Relaxed structures from a DFT study of a Si dangling bond (backed by two Si and one Ge, a centre of the Pb family) near the interface of SiO2 on Si0.75Ge0.25(001) strained to Si

They can include metastable forms and reference structures, such as a clean host or a free molecule. Learned potentials proposed many of the starting structures, and made any amorphous part.

A reaction's end (Ge20H8O69Si113), relaxed in r2SCAN:
210
Lattice="10.8886 0 0 0 10.8886 0 0.5327 0.1803 30.2467" pbc="T T T"
O 2.82 8.197 0.15
O 8.333 2.709 0.244
Si 4.406 4.115 0.636
Si 1.662 7.101 0.592
Si 3.941 9.319 0.626
Si 1.286 1.279 0.707
Si 9.147 9.103 0.744
Si 7.255 1.566 0.757
Si 9.448 3.778 0.832
Si 7.458 7.377 0.755
Si 2.816 5.415 1.843
Si 5.586 8.203 1.938
Si 2.832 0.04 1.966
Si 5.688 2.77 2.049
Si 8.327 5.524 1.962
Si 0.101 8.203 1.962
Si 8.296 10.85 2.09
Si 0.053 2.608 2.174
Si 4.221 1.404 3.32
Si 1.506 4.072 3.315
Si 4.209 6.776 3.254
Si 1.476 9.554 3.338
Si 7.006 4.151 3.392
Si 9.706 6.806 3.371
Si 6.857 9.551 3.403
Si 9.618 1.277 3.514
Si 2.876 8.172 4.648
Si 2.882 2.761 4.705
Ge 5.539 5.447 4.738
Si 8.303 8.188 4.704
Si 8.317 2.756 4.774
Ge 0.145 5.412 4.755
Ge 0.13 10.821 4.835
Ge 5.514 10.912 4.783
Ge 1.525 1.397 6.144
Ge 1.542 6.835 6.124
Ge 6.95 6.841 6.139
Si 4.16 9.501 6.133
Ge 6.936 1.411 6.17
Si 4.196 4.08 6.151
Si 9.668 4.06 6.174
Si 9.615 9.478 6.185
Si 5.553 2.758 7.544
Si 2.874 5.448 7.535
Si 8.309 5.431 7.515
Si 5.549 8.195 7.522
Si 11.009 8.155 7.525
Si 2.85 10.874 7.524
Si 8.298 10.887 7.54
Si 0.132 2.727 7.552
Si 4.19 1.382 8.865
Si 9.643 1.372 8.911
Si 1.518 4.072 8.889
Si 6.954 4.085 8.894
Si 4.21 6.832 8.904
Si 9.656 6.792 8.876
Si 1.484 9.516 8.88
Si 6.921 9.537 8.889
Si 8.3 8.164 10.213
Si 2.887 2.741 10.264
Si 8.304 2.748 10.287
Ge 5.578 5.44 10.284
Ge 11.008 5.406 10.267
Si 2.854 8.202 10.27
Ge 5.529 10.912 10.265
Ge 11.003 10.863 10.288
Si 9.604 9.475 11.636
Ge 1.538 1.375 11.675
Ge 6.894 1.419 11.698
Si 4.223 4.07 11.688
Si 9.659 4.066 11.7
Ge 1.517 6.795 11.67
Ge 6.98 6.833 11.691
Si 4.168 9.57 11.678
Si 11.044 2.723 13.045
Si 10.941 8.109 13.004
Si 5.559 8.237 12.991
Si 8.234 10.827 12.974
Si 2.915 5.433 13.064
Si 8.338 5.435 13.092
Si 2.863 10.909 13.131
Si 5.539 2.787 13.158
Si 9.61 1.293 14.245
Si 1.422 9.438 14.314
Si 1.559 4.06 14.408
Si 4.27 6.887 14.367
Si 6.893 9.528 14.412
Si 6.978 4.141 14.501
Si 9.65 6.804 14.495
Si 4.188 1.423 14.559
Si 10.897 10.757 15.584
Si 8.378 2.658 15.695
Si 2.81 8.163 15.696
Ge 11.094 5.419 15.816
Ge 5.768 5.745 15.843
Si 8.272 8.22 15.799
Si 3.025 2.974 15.949
Ge 5.599 10.918 15.882
O 1.063 0.898 16.306
Si 10.074 3.628 16.98
Si 7.301 1.17 17.143
Si 4.204 4.609 17.084
Si 1.814 6.586 17.124
Si 3.978 9.624 17.069
Si 9.414 9.762 17.087
O 2.313 2.631 17.449
Si 0.804 2.016 17.45
Ge 6.936 7.191 17.5
O 8.369 10.913 17.647
O 3.026 5.616 17.652
H 3.052 10.597 17.703
H 9.634 3.998 18.337
O 6.795 2.019 18.442
O 5.011 3.99 18.356
O 1.104 7.227 18.445
O 9.991 8.975 18.407
Si 5.342 8.585 18.617
O 11.194 1.223 18.773
Si 6.312 3.412 19.11
O 7.54 4.481 19.155
O 9.589 6.427 19.187
Si 10.625 7.686 19.168
Si 8.007 6.035 19.38
O 5.923 9.883 19.463
O 4.792 7.54 19.77
H 2.625 9.101 19.841
H 2.694 9.805 20.067
Si 10.891 1.28 20.358
O 5.835 3.106 20.608
O 9.3 1.228 20.713
O 11.021 8.168 20.66
O 0.647 2.652 20.882
O 4.607 0.799 21.028
O 7.752 6.336 20.97
Si 5.625 10.435 20.963
O 0.654 10.828 21.007
O 3.241 2.997 21.235
Si 4.585 7.681 21.378
Si 4.694 2.359 21.468
O 1.585 5.004 21.624
Si 10.893 9.469 21.613
O 7.01 10.963 21.578
O 3.058 7.284 21.724
Si 8.571 0.294 21.835
Si 1.765 3.383 21.784
O 4.963 9.206 21.797
O 9.307 9.739 21.836
O 5.531 6.676 22.209
Si 7.029 6.114 22.41
Si 2.334 6.099 22.55
O 6.998 4.553 22.864
O 5.191 2.549 23
O 0.737 9.19 23.015
O 8.744 0.984 23.278
O 1.496 2.857 23.285
O 3.466 5.258 23.346
O 7.727 6.968 23.597
O 1.346 6.726 23.656
Si 6.201 3.511 23.829
H 1.957 3.256 24.03
Si 0.661 8.086 24.188
O 10.028 7.747 24.528
Si 8.087 1.214 24.729
O 7.194 2.563 24.68
O 5.345 4.385 24.892
Si 3.918 5.13 24.882
Si 8.583 7.219 24.947
O 7.189 10.801 25.137
O 2.751 4.207 25.539
O 1.381 8.653 25.499
O 4.033 6.584 25.563
O 9.313 1.444 25.758
O 8.713 5.811 25.754
O 7.944 8.364 25.909
O 5.429 8.841 25.947
Si 6.877 9.562 26.146
H 2.846 10.624 26.114
O 0.753 2.699 26.386
Si 4.536 7.672 26.653
Si 2.151 9.458 26.669
Si 2.03 3.577 26.842
Si 10.152 2.243 26.876
O 9.353 3.616 27.227
Si 8.963 5.194 27.23
O 3.245 8.412 27.295
O 3.108 2.629 27.579
O 6.923 10.197 27.643
O 5.278 4.168 27.652
O 1.623 4.801 27.805
O 5.401 6.848 27.759
O 1.087 9.969 27.779
O 10.175 6.041 27.928
O 5.367 1.46 27.967
O 10.349 1.202 28.108
O 7.597 5.366 28.069
Si 4.562 2.832 28.25
Si 6.014 5.458 28.331
Si 6.153 0.247 28.715
Si 0.578 5.546 28.782
Si 11.02 10.778 28.802
O 9.912 9.757 29.411
O 1.38 6.75 29.504
O 5.104 10.207 29.532
H 7.707 7.328 29.567
O 7.222 0.949 29.695
O 4.418 3.126 29.839
O 10.922 4.467 29.847
O 5.755 5.379 29.937
H 2.342 2.406 29.966
O 0.96 0.347 30.108

A reaction's end (Ge20H8O69Si113), relaxed in r2SCAN:
210
Lattice="10.8886 0 0 0 10.8886 0 0.5327 0.1803 30.2467" pbc="T T T"
O 2.818 8.202 0.146
O 8.331 2.716 0.241
Si 4.414 4.12 0.632
Si 1.66 7.107 0.588
Si 3.939 9.324 0.623
Si 1.289 1.29 0.708
Si 7.458 7.385 0.748
Si 9.148 9.112 0.737
Si 7.254 1.573 0.758
Si 9.448 3.785 0.828
Si 2.817 5.419 1.836
Si 5.585 8.208 1.933
Si 2.832 0.046 1.965
Si 8.327 5.531 1.957
Si 0.1 8.209 1.958
Si 5.689 2.777 2.051
Si 8.294 10.855 2.087
Si 0.049 2.613 2.172
Si 4.207 6.78 3.249
Si 4.219 1.41 3.319
Si 1.505 4.077 3.309
Si 1.473 9.56 3.335
Si 7.006 4.159 3.391
Si 9.704 6.812 3.367
Si 6.854 9.556 3.399
Si 9.614 1.283 3.512
Si 2.873 8.176 4.643
Si 2.878 2.766 4.702
Ge 5.536 5.452 4.735
Si 8.299 8.192 4.702
Si 8.313 2.761 4.772
Ge 0.142 5.416 4.751
Ge 0.126 10.825 4.833
Ge 5.511 10.915 4.781
Ge 1.52 1.401 6.142
Si 4.192 4.084 6.148
Ge 1.538 6.839 6.12
Ge 6.945 6.845 6.137
Si 4.155 9.503 6.13
Ge 6.932 1.415 6.167
Si 9.664 4.064 6.17
Si 9.611 9.482 6.183
Si 11.014 2.729 7.55
Si 5.548 2.761 7.541
Si 8.303 5.433 7.511
Si 2.869 5.451 7.532
Si 5.542 8.198 7.519
Si 11.005 8.157 7.522
Si 2.843 10.876 7.52
Si 8.293 10.891 7.538
Si 4.184 1.381 8.859
Si 9.636 1.374 8.91
Si 1.512 4.074 8.884
Si 6.948 4.088 8.892
Si 4.203 6.835 8.903
Si 9.651 6.793 8.871
Si 1.475 9.519 8.879
Si 6.914 9.54 8.885
Si 8.293 8.164 10.206
Si 2.878 2.737 10.255
Si 8.295 2.749 10.287
Ge 5.57 5.441 10.284
Ge 11.001 5.406 10.264
Si 2.848 8.207 10.268
Ge 5.521 10.913 10.263
Ge 10.991 10.862 10.289
Si 9.587 9.474 11.636
Ge 1.532 1.373 11.67
Ge 6.883 1.42 11.699
Si 4.211 4.064 11.678
Si 9.653 4.067 11.698
Ge 1.507 6.8 11.665
Ge 6.975 6.836 11.687
Si 4.162 9.571 11.679
Si 11.038 2.719 13.039
Si 2.906 5.43 13.048
Si 10.927 8.109 13.002
Si 5.556 8.239 12.991
Si 8.213 10.821 12.978
Si 8.33 5.436 13.089
Si 2.854 10.909 13.131
Si 5.52 2.784 13.158
Si 9.606 1.281 14.232
Si 4.272 6.868 14.35
Si 1.416 9.432 14.309
Si 1.549 4.068 14.396
Si 6.868 9.533 14.432
Si 6.965 4.139 14.489
Si 9.638 6.806 14.496
Si 4.168 1.426 14.57
Si 10.896 10.755 15.584
Si 8.358 2.642 15.665
Si 2.801 8.128 15.663
Ge 11.077 5.409 15.812
Ge 5.772 5.745 15.843
Si 8.264 8.225 15.807
Si 3.011 2.998 15.946
Ge 5.557 10.916 15.916
O 1.055 0.915 16.289
Si 10.03 3.624 16.962
Si 7.295 1.171 17.138
Si 4.213 4.615 17.094
Si 1.807 6.572 17.111
Si 3.926 9.575 17.069
Si 9.415 9.764 17.095
Si 0.765 2.027 17.434
O 2.253 2.689 17.431
Ge 6.929 7.199 17.513
O 8.363 10.914 17.644
O 3.027 5.619 17.651
H 2.922 10.448 17.73
H 9.578 3.999 18.313
O 6.844 2.057 18.43
O 5.028 4.026 18.376
O 1.102 7.237 18.419
O 9.987 8.984 18.424
H 3.872 1.651 18.588
Si 5.306 8.576 18.622
H 4.442 1.188 18.687
O 11.194 1.218 18.759
Si 6.323 3.421 19.127
O 7.538 4.501 19.209
O 9.595 6.43 19.183
Si 10.634 7.687 19.164
Si 8.012 6.054 19.398
O 5.856 9.885 19.476
O 4.74 7.53 19.763
Si 10.926 1.234 20.349
O 5.847 3.057 20.612
O 9.339 1.168 20.719
O 11.051 8.142 20.659
O 0.676 2.6 20.895
O 7.775 6.383 20.986
Si 5.634 10.385 21.009
O 0.72 10.777 20.96
O 4.647 0.757 21.176
O 3.265 2.962 21.251
Si 4.562 7.638 21.375
Si 4.72 2.339 21.512
O 1.589 4.958 21.635
Si 10.961 9.441 21.618
O 7.064 10.848 21.568
O 3.033 7.257 21.731
Si 8.608 0.249 21.85
Si 1.786 3.34 21.798
O 4.965 9.148 21.82
O 9.387 9.721 21.902
O 5.512 6.609 22.171
Si 7.03 6.122 22.409
Si 2.324 6.063 22.56
O 7.046 4.56 22.864
O 5.215 2.586 23.035
O 0.828 9.158 23.009
O 8.725 0.995 23.27
O 1.524 2.816 23.301
O 3.469 5.24 23.354
O 7.668 6.997 23.614
O 1.33 6.678 23.669
Si 6.238 3.543 23.848
H 1.994 3.215 24.04
Si 0.664 8.057 24.18
O 10.005 7.764 24.448
Si 8.095 1.228 24.732
O 7.222 2.591 24.704
O 5.387 4.439 24.897
Si 3.937 5.14 24.887
Si 8.577 7.242 24.931
O 7.19 10.821 25.146
O 1.339 8.594 25.529
O 2.791 4.199 25.556
O 4.025 6.604 25.552
O 9.336 1.442 25.747
O 8.73 5.835 25.737
O 7.969 8.389 25.909
O 5.445 8.844 25.943
H 2.797 10.602 26.036
Si 6.888 9.575 26.149
O 0.765 2.71 26.379
Si 4.539 7.685 26.646
Si 2.132 9.448 26.65
Si 2.042 3.581 26.847
Si 10.163 2.254 26.865
O 9.358 3.628 27.202
Si 8.967 5.206 27.211
O 3.252 8.436 27.284
O 3.104 2.626 27.597
O 5.273 4.168 27.648
O 6.929 10.201 27.649
O 1.627 4.81 27.801
O 5.393 6.85 27.753
O 1.089 9.983 27.768
O 10.175 6.048 27.922
O 5.37 1.462 27.961
O 7.595 5.373 28.042
O 10.356 1.219 28.104
Si 4.565 2.832 28.252
Si 6.013 5.461 28.32
Si 6.154 0.251 28.715
Si 0.577 5.552 28.777
Si 11.026 10.793 28.794
O 9.917 9.772 29.407
O 1.377 6.757 29.5
O 5.103 10.213 29.53
H 7.707 7.331 29.56
O 7.22 0.957 29.696
O 4.433 3.123 29.842
O 10.921 4.472 29.84
O 5.764 5.38 29.928
H 2.349 2.429 29.981
O 0.973 0.359 30.096

A reaction's end (Ge20H8O69Si113), relaxed in r2SCAN:
210
Lattice="10.8886 0 0 0 10.8886 0 0.5327 0.1803 30.2467" pbc="T T T"
O 2.82 8.198 0.15
O 8.333 2.71 0.244
Si 4.406 4.116 0.635
Si 1.662 7.103 0.592
Si 3.941 9.32 0.625
Si 1.286 1.281 0.708
Si 9.148 9.104 0.743
Si 7.255 1.567 0.756
Si 9.449 3.78 0.832
Si 7.458 7.379 0.755
Si 2.817 5.417 1.843
Si 5.586 8.205 1.937
Si 2.832 0.042 1.966
Si 5.689 2.772 2.049
Si 8.328 5.526 1.962
Si 0.101 8.205 1.962
Si 8.296 10.851 2.089
Si 0.052 2.61 2.175
Si 4.221 1.406 3.32
Si 1.506 4.073 3.314
Si 4.209 6.777 3.254
Si 1.476 9.556 3.338
Si 7.006 4.153 3.392
Si 9.706 6.808 3.371
Si 6.857 9.553 3.402
Si 9.618 1.279 3.514
Si 2.877 8.174 4.648
Si 2.882 2.763 4.705
Ge 5.54 5.449 4.738
Si 8.303 8.19 4.704
Si 8.317 2.758 4.775
Ge 0.146 5.413 4.755
Ge 0.13 10.823 4.835
Ge 5.514 10.913 4.783
Ge 1.525 1.398 6.145
Ge 1.542 6.837 6.124
Ge 6.95 6.842 6.139
Si 4.16 9.503 6.134
Ge 6.936 1.412 6.17
Si 4.197 4.081 6.151
Si 9.668 4.061 6.174
Si 9.616 9.479 6.185
Si 5.554 2.76 7.544
Si 2.875 5.45 7.535
Si 8.309 5.432 7.515
Si 5.55 8.197 7.522
Si 11.01 8.156 7.526
Si 2.851 10.876 7.525
Si 8.298 10.889 7.54
Si 0.133 2.728 7.552
Si 4.191 1.383 8.866
Si 9.644 1.373 8.911
Si 1.519 4.073 8.889
Si 6.955 4.086 8.894
Si 4.211 6.833 8.904
Si 9.657 6.793 8.876
Si 1.484 9.517 8.881
Si 6.921 9.538 8.889
Si 8.301 8.165 10.214
Si 2.888 2.742 10.265
Si 8.305 2.749 10.287
Ge 5.578 5.441 10.285
Ge 11.008 5.407 10.268
Si 2.855 8.203 10.27
Ge 5.529 10.913 10.265
Ge 11.003 10.864 10.289
Si 9.605 9.476 11.636
Ge 1.538 1.376 11.676
Ge 6.895 1.42 11.699
Si 4.223 4.071 11.689
Si 9.66 4.067 11.701
Ge 1.518 6.795 11.671
Ge 6.981 6.834 11.691
Si 4.169 9.57 11.679
Si 11.045 2.723 13.046
Si 10.942 8.109 13.005
Si 5.559 8.237 12.992
Si 8.235 10.827 12.975
Si 2.916 5.434 13.065
Si 8.339 5.435 13.093
Si 2.864 10.909 13.131
Si 5.54 2.787 13.159
Si 9.611 1.293 14.245
Si 1.424 9.437 14.314
Si 1.56 4.06 14.409
Si 4.27 6.888 14.369
Si 6.894 9.528 14.412
Si 6.979 4.141 14.502
Si 9.652 6.804 14.496
Si 4.189 1.423 14.559
Si 10.898 10.757 15.583
Si 8.379 2.657 15.695
Si 2.811 8.164 15.698
Ge 11.095 5.418 15.817
Ge 5.769 5.744 15.845
Si 8.273 8.219 15.799
Ge 5.601 10.918 15.882
Si 3.026 2.974 15.951
O 1.065 0.897 16.304
Si 10.076 3.627 16.98
Si 7.303 1.168 17.143
Si 4.205 4.608 17.086
Si 1.814 6.585 17.126
Si 3.98 9.625 17.07
Si 9.416 9.761 17.088
Si 0.804 2.013 17.45
O 2.314 2.629 17.451
Ge 6.937 7.189 17.501
O 8.371 10.912 17.648
O 3.027 5.615 17.654
H 3.058 10.601 17.706
H 9.636 3.997 18.337
O 6.796 2.018 18.442
O 5.011 3.988 18.358
O 1.105 7.224 18.447
O 9.992 8.974 18.409
Si 5.343 8.583 18.617
O 11.194 1.218 18.772
Si 6.313 3.41 19.111
O 7.54 4.479 19.157
O 9.589 6.425 19.188
Si 10.625 7.684 19.169
Si 8.007 6.033 19.381
O 5.924 9.88 19.465
O 4.789 7.537 19.768
H 2.604 9.077 19.845
H 2.681 9.79 20.033
Si 10.89 1.276 20.356
O 5.836 3.103 20.609
O 9.298 1.222 20.712
O 11.02 8.165 20.663
O 0.645 2.649 20.879
O 4.608 0.796 21.03
O 7.752 6.336 20.971
Si 5.624 10.43 20.965
O 0.655 10.826 21.007
O 3.241 2.993 21.231
Si 4.581 7.678 21.376
Si 4.694 2.356 21.468
O 1.582 4.998 21.625
Si 10.896 9.467 21.616
O 7.01 10.954 21.582
O 3.054 7.279 21.723
Si 8.571 0.29 21.837
Si 1.764 3.377 21.781
O 4.959 9.202 21.798
O 9.31 9.737 21.845
O 5.527 6.671 22.206
Si 7.026 6.112 22.409
Si 2.332 6.093 22.551
O 6.997 4.551 22.863
O 5.189 2.548 23
O 0.746 9.187 23.015
O 8.743 0.987 23.277
O 1.496 2.844 23.281
O 3.465 5.254 23.345
O 7.719 6.967 23.599
O 1.344 6.721 23.657
Si 6.2 3.511 23.829
H 1.965 3.233 24.027
Si 0.659 8.082 24.187
O 10.022 7.749 24.516
Si 8.087 1.215 24.728
O 7.193 2.564 24.681
O 5.345 4.386 24.892
Si 3.917 5.129 24.882
Si 8.581 7.22 24.945
O 7.189 10.801 25.136
O 2.752 4.205 25.54
O 1.372 8.645 25.504
O 4.031 6.584 25.56
O 9.312 1.444 25.757
O 8.716 5.813 25.752
O 7.945 8.365 25.908
O 5.43 8.84 25.943
Si 6.877 9.563 26.145
H 2.835 10.621 26.098
O 0.752 2.699 26.385
Si 4.535 7.673 26.65
Si 2.147 9.457 26.665
Si 2.03 3.577 26.842
Si 10.151 2.245 26.875
O 9.353 3.618 27.225
Si 8.963 5.196 27.229
O 3.245 8.416 27.291
O 3.107 2.629 27.58
O 6.922 10.197 27.642
O 5.277 4.168 27.651
O 1.623 4.802 27.804
O 5.398 6.849 27.757
O 1.088 9.972 27.778
O 10.174 6.042 27.928
O 5.367 1.461 27.966
O 10.349 1.203 28.108
O 7.596 5.368 28.065
Si 4.562 2.833 28.25
Si 6.012 5.459 28.329
Si 6.153 0.248 28.714
Si 0.577 5.547 28.782
Si 11.021 10.78 28.801
O 9.913 9.758 29.41
O 1.38 6.751 29.504
O 5.104 10.209 29.532
H 7.708 7.328 29.566
O 7.223 0.95 29.693
O 4.419 3.126 29.839
O 10.923 4.468 29.847
O 5.755 5.38 29.935
H 2.342 2.41 29.968
O 0.961 0.349 30.107

A reaction's end (Ge20H8O69Si113), relaxed in r2SCAN:
210
Lattice="10.8886 0 0 0 10.8886 0 0.5327 0.1803 30.2467" pbc="T T T"
O 2.817 8.201 0.148
O 8.329 2.714 0.241
Si 4.417 4.118 0.631
Si 1.66 7.105 0.589
Si 3.938 9.322 0.625
Si 1.29 1.285 0.708
Si 7.457 7.383 0.747
Si 9.147 9.11 0.736
Si 7.253 1.571 0.759
Si 9.446 3.783 0.826
Si 2.818 5.416 1.834
Si 5.584 8.205 1.932
Si 2.831 0.043 1.967
Si 8.324 5.529 1.957
Si 0.098 8.207 1.958
Si 5.688 2.773 2.052
Si 8.294 10.852 2.088
Si 0.047 2.61 2.17
Si 4.206 6.777 3.248
Si 4.218 1.407 3.32
Si 1.504 4.073 3.306
Si 1.471 9.557 3.335
Si 7.004 4.156 3.391
Si 9.701 6.81 3.366
Si 6.853 9.553 3.398
Si 9.613 1.28 3.512
Si 2.87 8.172 4.642
Si 2.874 2.762 4.701
Ge 0.14 5.412 4.748
Ge 5.532 5.448 4.735
Si 8.296 8.188 4.701
Si 8.311 2.758 4.772
Ge 0.123 10.822 4.832
Ge 5.508 10.911 4.781
Ge 1.516 1.398 6.141
Si 4.188 4.08 6.147
Ge 1.534 6.835 6.119
Ge 6.942 6.842 6.136
Si 4.151 9.5 6.128
Ge 6.928 1.411 6.167
Si 9.661 4.061 6.168
Si 9.607 9.478 6.182
Si 11.009 2.725 7.547
Si 5.542 2.755 7.54
Si 2.864 5.446 7.531
Si 8.298 5.429 7.509
Si 5.538 8.194 7.518
Si 10.999 8.152 7.52
Si 2.839 10.871 7.518
Si 8.287 10.886 7.537
Si 4.178 1.375 8.859
Si 9.63 1.371 8.907
Si 1.506 4.069 8.883
Si 6.942 4.083 8.889
Si 4.198 6.83 8.9
Si 9.646 6.789 8.87
Si 1.471 9.514 8.876
Si 6.908 9.535 8.885
Si 8.287 8.159 10.206
Si 2.871 2.731 10.255
Si 8.288 2.744 10.283
Ge 5.564 5.436 10.28
Ge 10.993 5.4 10.263
Si 2.841 8.2 10.264
Ge 5.514 10.906 10.263
Ge 10.985 10.858 10.284
Si 9.583 9.471 11.631
Ge 1.522 1.368 11.67
Ge 6.876 1.415 11.695
Si 4.205 4.059 11.675
Si 9.643 4.061 11.697
Ge 1.501 6.794 11.662
Ge 6.968 6.83 11.685
Si 4.154 9.562 11.678
Si 11.024 2.712 13.039
Si 2.898 5.423 13.044
Si 10.921 8.105 12.996
Si 5.546 8.228 12.991
Si 8.208 10.817 12.973
Si 8.32 5.429 13.09
Si 2.844 10.901 13.128
Si 5.515 2.779 13.154
Si 9.591 1.277 14.239
Si 1.406 9.425 14.309
Si 1.537 4.061 14.389
Si 4.263 6.857 14.353
Si 6.865 9.526 14.421
Si 6.954 4.132 14.494
Si 9.63 6.804 14.489
Si 4.162 1.418 14.559
Si 10.881 10.745 15.583
Si 8.344 2.639 15.679
Si 2.796 8.124 15.664
Ge 11.071 5.412 15.802
Si 8.255 8.22 15.8
Si 2.998 2.985 15.932
Ge 5.757 5.732 15.854
Ge 5.558 10.91 15.898
O 1.044 0.902 16.288
Si 10.028 3.63 16.953
Si 7.274 1.16 17.147
Si 4.191 4.595 17.095
Si 1.799 6.568 17.109
Si 3.936 9.575 17.055
Si 9.399 9.758 17.095
Si 0.753 2.025 17.421
O 2.253 2.667 17.421
Ge 6.919 7.196 17.505
O 8.344 10.903 17.648
O 3.01 5.604 17.652
H 2.946 10.477 17.688
H 9.593 3.998 18.312
O 6.787 2.02 18.446
O 4.981 3.967 18.377
O 1.091 7.231 18.416
O 9.972 8.974 18.421
Si 5.306 8.579 18.62
O 11.13 1.234 18.738
H 2.951 1.34 19.142
Si 6.298 3.406 19.124
O 7.513 4.489 19.159
O 9.584 6.416 19.17
Si 10.62 7.676 19.159
Si 8 6.038 19.377
O 5.858 9.889 19.469
H 2.916 0.784 19.627
O 4.749 7.531 19.765
Si 10.929 1.236 20.338
O 5.853 3.092 20.63
O 9.35 1.183 20.744
O 11.033 8.132 20.655
O 0.714 2.59 20.875
O 0.721 10.766 20.927
O 7.766 6.352 20.968
Si 5.65 10.391 21.003
O 4.689 0.78 21.182
O 3.289 2.98 21.32
Si 4.57 7.646 21.377
Si 4.747 2.355 21.543
O 1.593 4.959 21.64
Si 10.968 9.439 21.608
O 7.085 10.83 21.563
O 3.043 7.256 21.731
Si 1.789 3.341 21.81
O 4.961 9.162 21.812
Si 8.619 0.255 21.865
O 9.405 9.732 21.924
O 5.526 6.629 22.183
Si 7.042 6.125 22.407
Si 2.332 6.064 22.562
O 7.058 4.571 22.887
O 0.852 9.157 22.99
O 5.258 2.578 23.061
O 8.712 1.007 23.284
O 1.481 2.823 23.308
O 3.478 5.244 23.358
O 7.707 7.011 23.591
O 1.339 6.683 23.67
Si 6.26 3.555 23.876
H 1.949 3.213 24.054
Si 0.685 8.071 24.174
O 10.028 7.787 24.463
O 7.245 2.613 24.743
Si 8.097 1.235 24.751
O 5.393 4.45 24.911
Si 3.938 5.143 24.893
Si 8.595 7.255 24.923
O 7.181 10.834 25.157
O 1.375 8.621 25.51
O 2.793 4.199 25.557
O 4.019 6.607 25.561
O 8.741 5.846 25.729
O 9.345 1.429 25.76
O 7.971 8.397 25.897
O 5.446 8.843 25.946
H 2.821 10.622 26.069
Si 6.888 9.577 26.15
O 0.771 2.707 26.38
Si 4.54 7.686 26.653
Si 2.146 9.461 26.656
Si 2.047 3.58 26.849
Si 10.17 2.255 26.87
O 9.365 3.631 27.193
Si 8.973 5.21 27.202
O 3.256 8.44 27.294
O 3.11 2.624 27.597
O 5.28 4.165 27.65
O 6.931 10.193 27.655
O 1.631 4.806 27.805
O 5.394 6.847 27.756
O 1.084 9.983 27.763
O 10.181 6.05 27.916
O 5.374 1.458 27.961
O 7.599 5.375 28.031
O 10.365 1.228 28.117
Si 4.57 2.828 28.253
Si 6.019 5.458 28.319
Si 6.155 0.247 28.718
Si 0.578 5.551 28.776
Si 11.028 10.792 28.796
O 9.916 9.774 29.406
O 1.377 6.755 29.501
O 5.101 10.212 29.532
H 7.707 7.329 29.558
O 7.22 0.953 29.699
O 4.435 3.12 29.842
O 10.916 4.472 29.838
O 5.774 5.374 29.927
H 2.349 2.423 29.979
O 0.98 0.348 30.099
